Relaxed surfaces of Zn2GeO4 (R-3)

Miller indices refer to the conventional cell with roughly a = 14.3 Å, c = 9.6 Å. A slab's termination, or an adsorbate's site, needn't be the most stable one. Unless it was free, the lattice is the bulk crystal's, which may come from another functional.

A (11-20) slab with H added as an adsorbate (12 Ge, 1 H, 48 O and 24 Zn atoms, net moment 1 μB), relaxed in r2SCAN with the first 63 atoms held:
85
Lattice="8.8171 0 0 3.4228 8.8782 0 0 0 28.3463" pbc="T T F"
O 7.618 1.09 5.799
O 2.286 1.871 5.971
O 3.354 4.568 6.039
Zn 0.615 1.227 6.137
Ge 2.642 3.261 6.913
Zn 3.701 5.919 7.208
Ge 7.183 1.369 7.462
O 6.869 3.076 7.85
O 10.137 3.882 7.968
O 5.826 0.408 8.064
O 8.786 1.01 8.122
O 7.991 6.21 8.148
Zn 8.298 4.287 8.17
Zn 9.465 7.406 8.238
O 3.705 2.787 8.299
O 11.319 6.847 8.326
O 5.224 5.701 8.354
O 6.094 8.443 8.431
Zn 3.984 0.912 8.687
Zn 5.295 3.776 8.734
Ge 6.467 6.829 8.871
Zn 1.777 3.551 9.84
Zn 0.51 0.641 9.885
Ge 2.706 6.631 10.076
O 8.604 4.139 10.409
O 9.868 7.201 10.465
O 5.795 3.66 10.619
O 2.924 4.972 10.585
O 6.747 6.629 10.606
O 4.439 0.839 10.651
O 7.608 1.398 10.729
O 1.84 1.835 10.697
O 3.892 7.727 10.708
Ge 7.365 3.072 11.135
Zn 6.173 0.174 11.154
Zn 8.479 5.989 11.178
Ge 3.165 1.324 11.743
Zn 4.37 4.26 11.779
Zn 5.408 7.247 11.874
O 3.651 2.708 12.728
O 6.049 8.864 12.735
O 7.382 3.167 12.896
O 4.858 5.711 12.951
O 6.191 0.014 13.111
O 8.589 6.17 13.118
Zn 6.832 1.631 13.972
Zn 7.87 4.618 14.067
Ge 9.075 7.554 14.104
Zn 3.76 2.889 14.668
Ge 4.874 5.806 14.711
Zn 6.066 8.704 14.692
O 8.348 1.151 15.138
O 10.4 7.043 15.149
O 4.632 7.48 15.118
O 5.493 2.249 15.241
O 6.445 5.218 15.227
O 7.801 8.039 15.195
O 9.316 3.906 15.261
O 2.372 1.677 15.381
O 3.636 4.739 15.437
Ge 9.534 2.247 15.771
Zn 10.462 5.328 16.007
Zn 11.729 8.237 15.961
Ge 5.775 2.066 16.977
Zn 6.967 5.047 17.121
Zn 8.184 7.913 17.144
O 6.121 0.411 17.434
O 8.553 6.056 17.433
O 0.928 2.13 17.521
O 7.019 3.151 17.521
Zn 2.723 1.479 17.613
O 4.248 2.626 17.716
Zn 3.938 4.54 17.671
O 3.481 8.076 17.784
O 6.381 8.468 17.784
O 2.165 5.103 17.854
O 5.336 5.813 17.948
Ge 5.021 7.493 18.371
Zn 8.423 2.694 18.884
Ge 9.612 5.655 18.876
Zn 10.814 8.684 18.971
O 9.892 7.171 19.638
O 8.889 4.333 19.702
O 4.84 7.718 20.103
H 5.555 7.34 20.625

A (11-20) slab with H added as an adsorbate (12 Ge, 1 H, 48 O and 24 Zn atoms), relaxed in r2SCAN with the first 63 atoms held:
85
Lattice="8.8171 0 0 3.4228 8.8782 0 0 0 28.3463" pbc="T T F"
O 7.618 1.09 5.799
O 2.286 1.871 5.971
O 3.354 4.568 6.039
Zn 0.615 1.227 6.137
Ge 2.642 3.261 6.913
Zn 3.701 5.919 7.208
Ge 7.183 1.369 7.462
O 6.869 3.076 7.85
O 10.137 3.882 7.968
O 5.826 0.408 8.064
O 8.786 1.01 8.122
O 7.991 6.21 8.148
Zn 8.298 4.287 8.17
Zn 9.465 7.406 8.238
O 3.705 2.787 8.299
O 11.319 6.847 8.326
O 5.224 5.701 8.354
O 6.094 8.443 8.431
Zn 3.984 0.912 8.687
Zn 5.295 3.776 8.734
Ge 6.467 6.829 8.871
Zn 1.777 3.551 9.84
Zn 0.51 0.641 9.885
Ge 2.706 6.631 10.076
O 8.604 4.139 10.409
O 9.868 7.201 10.465
O 5.795 3.66 10.619
O 2.924 4.972 10.585
O 6.747 6.629 10.606
O 4.439 0.839 10.651
O 7.608 1.398 10.729
O 1.84 1.835 10.697
O 3.892 7.727 10.708
Ge 7.365 3.072 11.135
Zn 6.173 0.174 11.154
Zn 8.479 5.989 11.178
Ge 3.165 1.324 11.743
Zn 4.37 4.26 11.779
Zn 5.408 7.247 11.874
O 3.651 2.708 12.728
O 6.049 8.864 12.735
O 7.382 3.167 12.896
O 4.858 5.711 12.951
O 6.191 0.014 13.111
O 8.589 6.17 13.118
Zn 6.832 1.631 13.972
Zn 7.87 4.618 14.067
Ge 9.075 7.554 14.104
Zn 3.76 2.889 14.668
Ge 4.874 5.806 14.711
Zn 6.066 8.704 14.692
O 8.348 1.151 15.138
O 10.4 7.043 15.149
O 4.632 7.48 15.118
O 5.493 2.249 15.241
O 6.445 5.218 15.227
O 7.801 8.039 15.195
O 9.316 3.906 15.261
O 2.372 1.677 15.381
O 3.636 4.739 15.437
Ge 9.534 2.247 15.771
Zn 10.462 5.328 16.007
Zn 11.729 8.237 15.961
Ge 5.759 2.2 16.97
Zn 6.92 5.096 17.11
Zn 8.064 7.895 17.102
O 6.031 0.448 17.42
O 0.92 2.1 17.54
O 8.5 6.099 17.547
Zn 2.752 1.527 17.617
O 7.05 3.186 17.588
Zn 3.92 4.636 17.652
O 4.254 2.708 17.758
O 3.429 8.034 17.783
O 2.116 5.138 17.904
O 6.396 8.528 17.881
O 5.344 5.866 17.951
H 6.461 0.287 18.279
Ge 5.015 7.549 18.405
Zn 8.634 3.043 18.738
Ge 9.591 5.738 18.927
O 9.893 7.26 19.72
Zn 11.65 7.631 19.838
O 8.946 4.45 19.874
O 4.63 7.688 20.107

A (11-20) slab (12 Ge, 48 O and 24 Zn atoms), relaxed in HSE06+D4 with the first 63 atoms held:
84
Lattice="8.8171 0 0 3.4228 8.8782 0 0 0 28.3463" pbc="T T F"
O 7.618 1.09 5.799
O 2.286 1.871 5.971
O 3.354 4.568 6.039
Zn 0.615 1.227 6.137
Ge 2.642 3.261 6.913
Zn 3.701 5.919 7.208
Ge 7.183 1.369 7.462
O 6.869 3.076 7.85
O 10.137 3.882 7.968
O 5.826 0.408 8.064
O 8.786 1.01 8.122
O 7.991 6.21 8.148
Zn 8.298 4.287 8.17
Zn 9.465 7.406 8.238
O 3.705 2.787 8.299
O 11.319 6.847 8.326
O 5.224 5.701 8.354
O 6.094 8.443 8.431
Zn 3.984 0.912 8.687
Zn 5.295 3.776 8.734
Ge 6.467 6.829 8.871
Zn 1.777 3.551 9.84
Zn 0.51 0.641 9.885
Ge 2.706 6.631 10.076
O 8.604 4.139 10.409
O 9.868 7.201 10.465
O 5.795 3.66 10.619
O 2.924 4.972 10.585
O 6.747 6.629 10.606
O 4.439 0.839 10.651
O 7.608 1.398 10.729
O 1.84 1.835 10.697
O 3.892 7.727 10.708
Ge 7.365 3.072 11.135
Zn 6.173 0.174 11.154
Zn 8.479 5.989 11.178
Ge 3.165 1.324 11.743
Zn 4.37 4.26 11.779
Zn 5.408 7.247 11.874
O 3.651 2.708 12.728
O 6.049 8.864 12.735
O 7.382 3.167 12.896
O 4.858 5.711 12.951
O 6.191 0.014 13.111
O 8.589 6.17 13.118
Zn 6.832 1.631 13.972
Zn 7.87 4.618 14.067
Ge 9.075 7.554 14.104
Zn 3.76 2.889 14.668
Ge 4.874 5.806 14.711
Zn 6.066 8.704 14.692
O 8.348 1.151 15.138
O 10.4 7.043 15.149
O 4.632 7.48 15.118
O 5.493 2.249 15.241
O 6.445 5.218 15.227
O 7.801 8.039 15.195
O 9.316 3.906 15.261
O 2.372 1.677 15.381
O 3.636 4.739 15.437
Ge 9.534 2.247 15.771
Zn 10.462 5.328 16.007
Zn 11.729 8.237 15.961
Ge 5.767 2.051 16.967
Zn 6.94 5.103 17.109
Zn 8.252 7.963 17.157
O 6.131 0.443 17.41
O 0.922 2.05 17.512
O 7.003 3.175 17.487
Zn 2.768 1.473 17.609
O 8.528 6.087 17.552
O 4.247 2.664 17.686
Zn 3.935 4.583 17.677
O 3.465 7.897 17.724
O 6.405 8.471 17.771
O 2.107 5.025 17.873
O 5.358 5.81 17.974
Ge 5.057 7.51 18.374
Zn 8.512 2.943 18.637
Ge 9.597 5.615 18.924
Zn 11.62 7.675 19.678
O 8.906 4.298 19.788
O 9.958 7.003 19.859
O 4.625 7.781 20.032

A (11-20) slab with H added as an adsorbate (12 Ge, 1 H, 48 O and 24 Zn atoms, net moment 1 μB), relaxed in HSE06+D4 with the first 63 atoms held:
85
Lattice="8.8171 0 0 3.4228 8.8782 0 0 0 28.3463" pbc="T T F"
O 7.618 1.09 5.799
O 2.286 1.871 5.971
O 3.354 4.568 6.039
Zn 0.615 1.227 6.137
Ge 2.642 3.261 6.913
Zn 3.701 5.919 7.208
Ge 7.183 1.369 7.462
O 6.869 3.076 7.85
O 10.137 3.882 7.968
O 5.826 0.408 8.064
O 8.786 1.01 8.122
O 7.991 6.21 8.148
Zn 8.298 4.287 8.17
Zn 9.465 7.406 8.238
O 3.705 2.787 8.299
O 11.319 6.847 8.326
O 5.224 5.701 8.354
O 6.094 8.443 8.431
Zn 3.984 0.912 8.687
Zn 5.295 3.776 8.734
Ge 6.467 6.829 8.871
Zn 1.777 3.551 9.84
Zn 0.51 0.641 9.885
Ge 2.706 6.631 10.076
O 8.604 4.139 10.409
O 9.868 7.201 10.465
O 5.795 3.66 10.619
O 2.924 4.972 10.585
O 6.747 6.629 10.606
O 4.439 0.839 10.651
O 7.608 1.398 10.729
O 1.84 1.835 10.697
O 3.892 7.727 10.708
Ge 7.365 3.072 11.135
Zn 6.173 0.174 11.154
Zn 8.479 5.989 11.178
Ge 3.165 1.324 11.743
Zn 4.37 4.26 11.779
Zn 5.408 7.247 11.874
O 3.651 2.708 12.728
O 6.049 8.864 12.735
O 7.382 3.167 12.896
O 4.858 5.711 12.951
O 6.191 0.014 13.111
O 8.589 6.17 13.118
Zn 6.832 1.631 13.972
Zn 7.87 4.618 14.067
Ge 9.075 7.554 14.104
Zn 3.76 2.889 14.668
Ge 4.874 5.806 14.711
Zn 6.066 8.704 14.692
O 8.348 1.151 15.138
O 10.4 7.043 15.149
O 4.632 7.48 15.118
O 5.493 2.249 15.241
O 6.445 5.218 15.227
O 7.801 8.039 15.195
O 9.316 3.906 15.261
O 2.372 1.677 15.381
O 3.636 4.739 15.437
Ge 9.534 2.247 15.771
Zn 10.462 5.328 16.007
Zn 11.729 8.237 15.961
Ge 5.775 2.067 16.969
Zn 6.965 5.047 17.118
Zn 8.18 7.914 17.142
O 6.115 0.416 17.422
O 8.55 6.058 17.43
O 0.927 2.131 17.512
O 7.014 3.149 17.507
Zn 2.72 1.482 17.614
O 4.25 2.625 17.699
Zn 3.931 4.541 17.676
O 3.483 8.073 17.781
O 6.371 8.469 17.77
O 2.16 5.108 17.852
O 5.329 5.819 17.934
Ge 5.02 7.493 18.357
Zn 8.419 2.695 18.876
Ge 9.608 5.657 18.864
Zn 10.808 8.684 18.965
O 9.885 7.168 19.623
O 8.891 4.338 19.686
O 4.864 7.706 20.088
H 5.583 7.328 20.598
